Relaxed structures: amorphous Al61Si22Y17 oxynitride with 50% N

A learned potential made each cell by melting and quenching, and DFT then relaxed it at 0 K.

A cell of the glass, with its volume free (Al27N29O29Si10Y8), relaxed in r2SCAN+rVV10:
103
Lattice="10.6602 0 0 0 10.6602 0 0 0 10.6602" pbc="T T T"
O 0.389 6.386 0.096
O 5.317 8.502 0.142
Al 4.541 6.945 0.268
N 8.452 2.218 0.52
Al 6.77 1.409 0.613
Si 1.395 7.542 0.674
Al 6.597 5.07 0.828
N 7.215 10.285 0.941
Y 1.347 0.315 1.018
O 2.889 6.913 1.015
O 10.224 4.026 1.12
Si 8.527 9.234 1.25
Al 3.819 2.62 1.62
N 5.308 6.08 1.686
Al 6.105 9.01 1.651
O 9.963 9.817 1.696
Si 8.899 3.289 1.82
N 5.513 1.753 1.946
O 0.665 7.796 2.089
N 7.615 4.395 2.19
Y 10.61 5.745 2.342
Al 3.639 5.738 2.474
N 7.696 8.343 2.541
N 3.069 1.07 2.657
O 3.696 3.91 2.84
O 4.863 9.562 2.824
Si 4.742 0.657 3.009
O 1.913 5.486 3.107
Al 0.279 9.213 3.153
N 0.458 0.513 3.34
Y 7.088 6.262 3.358
N 9.194 2.812 3.475
N 2.135 9.259 3.685
Si 2.021 0.371 3.9
Al 3.799 8.523 3.92
O 4.135 6.731 4.029
Y 6.718 2.912 4.052
Al 8.164 9.199 4.141
O 8.111 0.336 4.241
Al 9.682 1.199 4.165
Al 2.396 4.144 4.155
N 9.426 5.739 4.169
N 5.233 0.933 4.615
N 9.908 8.599 4.587
Al 9.823 4.022 4.8
N 6.133 5.042 4.999
O 0.935 3.764 5.159
Si 9.677 7.015 5.254
Si 4.561 5.603 5.403
N 6.853 9.004 5.425
Al 6.705 0.197 5.584
N 2.252 0.665 5.569
N 3.414 4.409 5.612
O 3.866 9.058 5.603
Al 4.021 0.281 5.884
Y 1.507 8.834 5.946
O 10.017 1.41 6.003
N 8.719 3.792 6.221
O 0.409 6.839 6.167
Al 7.493 5.154 6.297
N 8.338 6.837 6.323
O 4.335 6.687 6.63
N 7.199 1.602 6.687
Al 2.051 3.991 6.781
Si 7.499 8.24 6.791
Al 1.002 1.142 6.91
Si 8.79 2.223 6.903
Al 4.763 8.645 7.135
N 5.02 10.552 7.367
O 8.436 9.358 7.597
O 6.617 4.93 7.789
Al 0.219 6.239 7.837
N 0.882 10.093 7.754
Al 5.793 1.461 7.944
N 1.731 2.529 7.884
N 6.28 7.933 7.968
N 1.827 5.388 8.051
Al 3.326 6.417 8.106
O 3.142 8.279 8.14
O 4.551 2.688 8.397
N 9.374 2.295 8.507
Al 9.966 9.442 8.463
O 10.265 7.695 8.65
O 9.797 5.22 8.837
Al 6.284 6.314 8.824
Al 2.234 9.607 8.956
Al 3.018 1.974 9.1
Y 7.923 3.889 9.181
N 4.522 5.882 9.413
Y 6.946 9.649 9.405
O 6.494 1.162 9.521
Al 4.518 3.989 9.699
O 9.331 10.541 9.717
O 2.851 0.359 9.775
Y 0.821 3.884 9.756
Al 9.271 6.718 9.898
Si 9.493 1.478 9.974
N 7.562 5.947 10.165
O 0.365 1.746 10.523
O 6.03 3.694 10.526
O 1.57 8.913 10.497
N 3.096 3.15 10.623
O 8.695 8.269 10.606

A cell of the glass, with its volume free (Al28N29O29Si10Y7), relaxed in r2SCAN+rVV10:
103
Lattice="10.6809 0 0 0 10.6809 0 0 0 10.6809" pbc="T T T"
O 7.351 3.205 0.027
Al 7.276 6.913 0.085
O 1.502 10.065 0.314
Y 8.58 10.285 0.274
O 6.034 5.663 0.423
Al 10.589 1.923 0.488
Al 6.04 1.792 1.016
Al 8.468 4.45 1.034
N 10.118 3.59 1.095
O 3.316 6.128 1.124
O 4.298 2.309 1.158
Si 5.409 9.19 1.267
N 6.877 8.21 1.362
N 9.932 8.599 1.4
O 10.419 0.571 1.569
Si 0.515 9.787 1.552
O 5.722 0.068 1.771
O 0.736 6.217 2.28
Si 2.272 5.625 2.378
Y 5.44 6.383 2.495
N 4.437 8.649 2.548
Al 8.309 8.608 2.509
Al 3.833 3.111 2.619
N 2.259 3.986 2.635
O 6.636 2.192 2.681
N 7.814 4.947 2.812
N 8.17 10.369 2.87
N 1.255 9.186 2.955
Al 2.792 8.235 3.074
O 5.041 4.324 3.237
Al 0.05 7.624 3.173
Y 0.061 3.775 3.311
Al 6.628 0.524 3.384
Al 6.699 3.681 3.67
N 2.983 6.452 3.696
N 8.942 7.485 3.811
Al 9.281 0.445 4.119
O 10.415 1.802 4.156
O 3.755 2.322 4.184
Si 8.403 5.867 4.185
Si 4.669 9.155 4.223
O 5.952 8.18 4.506
N 5.117 0.079 4.566
O 9.724 5.105 4.815
N 3.156 8.82 4.874
Al 1.317 9.635 4.854
Y 3.216 4.452 5.002
O 7.854 0.887 5.135
O 10.185 9.994 5.127
Si 3.741 1.055 5.188
N 0.583 7.702 5.173
N 7.012 3.385 5.425
N 7.171 6.077 5.375
Al 2.348 7.288 5.413
N 2.09 0.56 5.478
O 1.27 3.62 5.476
Al 9.485 8.358 5.48
Al 0.737 1.927 5.765
Si 6.569 7.553 5.93
Al 8.16 2.315 6.193
Al 6.576 4.759 6.515
N 7.807 8.667 6.464
Y 6.37 0.115 6.581
O 9.811 2.132 6.639
Y 0.283 5.436 6.717
N 2.558 6.058 6.687
N 4.205 1.4 6.827
N 4.748 4.554 6.766
N 5.262 7.3 6.999
Al 2.561 0.513 7.449
Si 4.113 6.068 7.361
O 1.288 1.716 7.694
Al 4.534 2.978 7.65
O 7.393 1.966 7.865
N 9.548 6.726 7.921
Al 8.359 8.1 8.149
O 2.462 9.624 8.147
O 5.546 9.753 8.153
Al 10.402 2.275 8.308
O 7.034 4.866 8.34
N 10.22 4.074 8.646
Al 8.793 5.285 8.828
Al 5.267 8.06 8.761
N 4.227 6.289 9.123
O 6.949 7.655 9.202
O 9.224 9.08 9.326
N 4.469 3.372 9.38
Si 7.745 2 9.52
Al 5.549 4.844 9.582
Al 5.177 10.665 9.584
O 3.552 0.712 9.655
N 9.395 1.497 9.732
Al 2.747 9.546 9.879
O 1.547 5.473 10.05
Y 10.551 7.466 10.089
O 2.154 7.825 10.115
N 6.667 0.852 10.2
Si 2.885 6.392 10.197
Al 3.29 2.34 10.305
Al 0.459 4.151 10.271
N 4.634 9.079 10.426
O 1.488 2.581 10.454
N 8.8 5.913 10.604

A cell of the glass, with its volume free (Al27N29O29Si10Y8), relaxed in r2SCAN+rVV10:
103
Lattice="10.6973 0 0 0 10.6973 0 0 0 10.6973" pbc="T T T"
O 1.087 0.978 0.289
Y 5.946 2.109 0.544
Al 2.222 7.486 0.522
N 7.972 3.77 0.713
Al 3.752 4.48 0.72
N 3.648 6.343 0.677
Y 7.3 8.195 0.784
N 0.515 7.256 1.045
Y 0.031 9.534 0.968
Al 4.212 9.474 1.235
Al 9.492 4.979 1.281
N 2.416 9.186 1.445
N 6.215 5.961 1.509
O 4.983 0.357 1.844
N 4.211 3.108 1.844
O 8.759 9.592 1.909
Y 2.547 1.622 1.999
Si 4.732 6.634 1.979
N 8.924 6.436 2.225
N 5.106 8.278 2.282
Al 8.073 3.165 2.509
O 9.823 3.685 2.544
N 7.424 1.469 2.622
Al 10.611 7.003 2.762
Al 7.354 5.932 2.954
Si 5.97 0.76 3.162
O 4.024 5.759 3.233
Al 2.123 9.005 3.252
Al 8.378 10.594 3.28
O 1.38 2.843 3.37
N 0.302 8.701 3.573
Si 0.265 3.95 3.738
O 6.703 10.055 3.732
O 2.734 10.696 3.725
N 7.263 4.253 3.759
Y 4.917 3.788 3.883
N 0.768 5.598 3.854
Al 5.708 8.602 3.951
O 6.816 7.222 4.092
N 4.985 1.455 4.331
O 2.775 7.693 4.28
Al 2.578 5.862 4.371
Si 3.924 0.264 4.842
N 9.27 10.536 4.994
O 9.974 3.737 5.135
Si 10.612 9.334 5.096
N 4.535 9.407 5.223
Al 8.186 4.251 5.326
N 3.116 4.366 5.499
O 5.535 5.613 5.823
Al 6.83 6.747 5.798
O 1.475 9.706 5.808
Al 2.861 8.3 5.968
O 1.031 1.981 6.175
N 8.236 5.775 6.341
Y 10.444 6.159 6.284
Al 8.326 9.373 6.311
O 3.389 0.716 6.357
O 7.813 2.873 6.389
N 9.957 8.461 6.443
O 1.811 6.927 6.459
N 6.776 8.46 6.503
Al 2.017 3.397 6.61
Y 9.676 1.72 6.668
Al 4.509 4.618 6.711
Al 1.698 0.48 6.842
Si 5.217 9.048 6.799
N 4.013 8.035 7.403
N 5.352 3.097 7.509
Al 4.42 1.448 7.672
O 1.251 4.674 7.734
Si 7.02 3.094 7.834
O 5.373 10.47 7.753
O 2.905 2.559 7.909
Al 2.329 6.19 7.946
O 8.65 10.269 7.882
O 3.825 5.243 8.24
Al 10.277 9.232 8.153
N 0.655 0.062 8.261
Al 8.137 6.012 8.263
O 9.853 6.43 8.38
O 7.623 1.75 8.645
N 7.715 4.285 8.782
N 10.454 2.6 8.979
Al 4.013 3.4 9.082
Si 8.085 0.306 9.286
Y 4.814 7.109 9.33
Al 0.958 3.978 9.428
O 1.784 6.975 9.426
Si 5.296 10.472 9.524
Si 0.233 1.093 9.593
N 4.617 1.371 9.571
N 7.056 6.745 9.627
O 10.081 8.545 9.746
Al 9.087 3.621 9.825
Al 10.665 6.777 9.98
O 9.463 0.458 10.16
O 2.573 3.809 10.214
N 4.596 9.115 10.196
N 6.877 10.411 10.215
O 5.198 4.158 10.256
N 10.389 4.886 10.414
Al 6.789 5.086 10.581

A cell of the glass, with its volume free (Al26N27O27Si9Y7), relaxed in r2SCAN+rVV10:
96
Lattice="10.6384 0 0 0 10.6384 0 0 0 10.6384" pbc="T T T"
Si 6.079 4.378 0.111
Al 8.638 3.822 0.34
O 2.4 2.519 0.38
N 10.061 2.793 0.449
N 4.497 3.901 0.373
O 7.976 0.791 0.483
N 0.69 7.566 0.488
Al 6.2 7.578 0.555
Al 9.685 1.09 0.824
N 3.551 10.529 0.821
N 8.177 7.647 0.945
O 5.709 1.525 1.09
Al 1.003 3.345 1.117
N 10.545 10.175 1.105
N 1.772 5.033 1.245
Al 9.881 8.42 1.176
Al 3.88 1.788 1.262
O 7.209 4.385 1.431
Al 3.414 4.391 1.791
N 5.759 7.323 2.231
Y 7.032 0.396 2.573
Al 3.458 9.834 2.62
O 9.506 1.243 2.718
Y 1.383 6.778 2.738
Al 7.481 7.517 2.739
N 3.673 2.773 2.886
O 0.845 2.902 2.881
N 3.147 8.035 2.978
O 10.267 8.413 3.03
Al 0.145 10.359 2.985
Al 7.348 4.47 3.165
N 3.936 5.36 3.273
Si 4.488 7.017 3.296
O 5.061 10.37 3.345
Si 9.988 2.652 3.49
N 9.025 3.965 3.509
O 7.697 9.075 3.57
N 1.916 10.6 3.598
O 7.814 6.125 3.842
Si 4.426 3.864 3.992
N 6.112 3.777 4.319
O 7.485 1.252 4.53
Y 2.112 2.082 4.537
Al 9.278 5.317 4.729
O 0.253 6.004 4.676
Al 9.731 8.654 4.734
O 9.861 10.373 4.766
N 5.185 7.24 4.877
Y 6.016 9.377 5.013
O 10.311 2.228 5.065
Al 1.958 9.807 5.285
O 0.827 8.474 5.436
Al 8.999 1.066 5.536
O 3.738 3.504 5.5
Al 6.456 2.334 5.57
O 8.716 7.824 5.846
Y 6.379 5.635 5.92
O 3.661 9.214 5.937
Al 0.943 6.846 6.096
Al 3.996 7.479 6.224
N 2.156 0.647 6.429
N 5.383 1.012 6.382
N 8.567 5.276 6.473
N 2.581 6.455 6.659
Al 3.897 0.102 6.841
O 6.156 3.582 6.964
N 8.035 1.522 7.075
Al 4.329 3.379 7.233
Si 9.002 6.849 7.167
O 6.768 9.646 7.178
O 10.58 6.796 7.503
O 5.309 7.244 7.493
Si 6.627 0.624 7.562
Y 8.283 3.601 7.994
Si 2.144 1.058 8.113
Si 2.7 5.726 8.152
N 3.131 2.411 8.255
N 4.149 4.88 8.345
Al 6.564 8.346 8.317
N 8.084 7.409 8.439
O 3.41 10.348 8.555
O 0.939 0.579 9.033
O 1.623 4.858 9.087
N 6.022 0.655 9.172
Al 4.814 6.571 9.153
O 2.974 6.887 9.427
Al 3.17 3.583 9.665
O 9.036 5.064 9.823
N 5.444 8.482 9.802
Al 4.647 10.16 9.924
N 7.112 3.163 9.962
Al 8.187 6.556 10.019
N 6.28 5.963 10.156
Si 6.695 1.563 10.401
Al 1.506 6.13 10.434
Y 1.628 9.625 10.392

A cell of the glass, with its volume free (Al27N29O29Si10Y8), relaxed in r2SCAN+rVV10:
103
Lattice="10.6603 0 0 0 10.6603 0 0 0 10.6603" pbc="T T T"
Al 7.412 3.604 0.027
Al 1.767 5.16 0.136
O 4.215 3.124 0.253
Al 5.671 9.473 0.327
Al 1.213 7.673 0.352
O 9.89 1.096 0.506
O 8.979 4.306 0.485
Al 6.843 6.542 0.462
N 5.44 7.67 0.541
O 1.811 0.233 0.631
N 6.214 4.857 0.61
Al 8.286 0.42 0.674
Al 8.784 8.514 0.662
Al 3.253 9.914 0.653
N 7.256 1.926 0.805
O 3.46 5.462 0.784
N 0.577 6.09 1.183
Al 9.406 5.782 1.303
N 2.639 8.24 1.393
N 8.179 7.06 1.596
Al 4.109 7.04 1.687
O 4.727 10.218 1.713
Y 9.944 2.84 1.881
O 8.743 9.786 1.938
Al 1.515 0.617 2.333
Si 6.869 2.01 2.427
Y 3.639 3.735 2.645
N 1.366 3.988 2.719
Si 0.701 5.517 2.827
O 3.053 1.259 2.884
O 5.369 2.432 2.897
O 9.681 5.272 3.027
O 6.71 0.448 3.107
Al 4.733 0.683 3.144
Al 1.894 8.415 3.112
N 0.791 9.83 3.25
O 0.457 1.684 3.347
N 8.175 2.582 3.388
N 4.173 6.111 3.369
Al 9.677 9.392 3.466
N 1.279 6.746 3.835
Y 7.87 6.641 3.871
Al 7.952 0.915 4.343
O 3.197 8.519 4.334
Al 1.192 3.185 4.448
Si 5.216 6.019 4.736
N 9.42 7.966 4.683
Al 0.452 0.428 4.792
O 2.956 3.464 4.846
N 6.514 4.931 4.782
Al 7.423 3.379 4.925
Al 2.82 6.797 4.922
N 9.293 10.576 4.917
O 4.581 0.411 4.982
N 6.057 7.512 5.142
O 0.313 4.558 5.339
Al 0.128 6.856 5.363
O 6.927 1.703 5.485
Al 3.451 9.793 5.507
O 0.809 1.969 5.702
N 1.706 10.293 6.039
N 3.981 5.679 6.063
Al 9.026 9.155 6.151
Al 5.418 1.425 6.281
Si 3.551 3.943 6.315
N 8.404 3.698 6.431
N 1.618 7.351 6.468
Si 9.875 4.508 6.561
O 9.606 6.153 6.623
Si 5.908 8.304 6.602
N 4.991 3.154 6.759
Al 1.892 1.374 6.956
N 4.368 9.018 6.977
Si 1.242 8.963 7.077
N 7.371 9.147 7.221
Y 6.365 4.867 7.338
N 2.477 3.386 7.536
N 10.251 8.986 7.524
O 3.478 0.779 7.589
O 5.995 0.917 7.91
O 5.886 7.193 7.93
Al 8.722 2.815 8.052
N 10.308 3.963 8.134
Y 3.372 6.91 8.061
Al 7.422 0.062 8.346
Si 3.672 9.923 8.331
O 8.819 1.092 8.439
O 1.007 1.603 8.494
Si 1.133 3.266 8.579
Y 10.227 6.974 8.645
N 2.155 9.167 8.559
Al 7.133 8.15 8.843
Y 4.454 2.287 8.89
O 7.3 3.491 8.932
O 4.555 4.985 9.015
O 1.697 6.502 9.584
O 8.011 6.843 9.566
Y 0.221 10.524 9.573
N 4.386 10.147 9.831
O 1.439 3.625 10.14
N 7.45 9.679 10.149
N 10.354 8.449 10.446
Si 4.704 4.646 10.604

A cell of the glass, with its volume free (Al26N27O27Si9Y7), relaxed in r2SCAN+rVV10:
96
Lattice="10.5127 0 0 0 10.5127 0 0 0 10.5127" pbc="T T T"
O 6.479 2.132 0.177
O 10.038 5.964 0.186
O 4.015 8.544 0.194
Al 8.013 8.882 0.349
Al 6.154 3.833 0.411
O 8.998 10.5 0.438
O 7.66 4.731 0.5
Al 10.478 7.586 0.732
Al 2.281 8.564 0.712
O 1.353 0.994 0.85
Al 0.988 2.779 0.895
N 1.651 6.876 1.216
N 9.661 2.462 1.478
Y 3.972 6.354 1.625
N 8.94 7.961 1.639
N 5.245 4.246 1.963
N 2.183 3.482 2.067
Y 5.152 9.919 2.053
Al 8.809 0.725 2.155
O 3.917 1.23 2.212
O 2.705 9.41 2.186
Al 2.23 0.54 2.388
O 6.996 0.494 2.614
Al 3.928 2.963 2.567
O 5.585 7.742 2.677
Si 9.332 3.2 2.999
O 8.074 4.276 2.983
Si 6.455 4.281 3.228
Si 9.092 8.419 3.235
N 9.627 9.99 3.289
Y 1.183 6 3.358
Si 1.642 2.907 3.612
O 3.11 6.869 3.667
N 0.202 3.858 3.825
N 1.384 1.196 3.964
N 8.882 1.917 3.97
O 6.072 2.879 4.028
Al 7.147 1.433 4.128
O 10.32 7.518 4.07
Si 6.21 7.293 4.167
N 7.839 7.822 4.34
N 3.169 2.936 4.37
N 6.18 5.508 4.379
Al 10.16 0.679 4.488
Al 3.402 8.201 4.839
O 3.659 10.025 4.863
Al 3.008 1.161 5.351
Al 9.201 7.173 5.413
N 5.131 7.842 5.393
Al 0.06 4.184 5.639
O 1.505 5.214 5.591
Y 4.494 3.969 5.669
N 7.029 0.74 5.757
Al 7.401 5.22 5.769
N 9.216 5.37 5.915
O 2.407 7.808 6.313
O 9.974 0.398 6.4
N 4.577 1.806 6.536
Y 5.381 9.874 6.493
O 6.724 3.771 6.691
O 0.158 2.877 6.819
Al 6.386 2.032 6.88
Al 2.21 6.081 6.923
Al 8.23 0.274 7.035
Al 5.019 6.887 7.007
O 9.703 7.7 7.014
N 2.09 0.766 7.089
N 6.787 6.316 7.134
Si 0.553 1.39 7.326
N 3.892 5.458 7.286
O 7.577 9.277 7.455
Al 9.803 5.96 7.679
Y 0.973 8.613 7.801
Al 3.557 1.508 8.065
Al 6.906 4.834 8.172
Al 7.116 7.8 8.181
N 1.026 6.244 8.331
N 5.227 8.207 8.264
N 7.427 1.44 8.375
N 8.664 4.892 8.722
O 10.469 1.109 8.867
O 3.28 2.948 8.925
Al 3.877 4.546 8.914
N 4.738 0.349 8.983
O 5.641 4.445 9.333
Si 5.006 9.234 9.549
Si 6.335 0.877 9.626
N 7.943 7.404 9.734
Y 9.048 2.864 9.752
O 0.667 3.772 10.031
Al 1.318 5.497 10.081
N 0.824 8.937 10.119
O 3.158 5.406 10.24
Si 8.492 5.858 10.16
Al 0.172 0.098 10.365
N 6.404 9.804 10.486
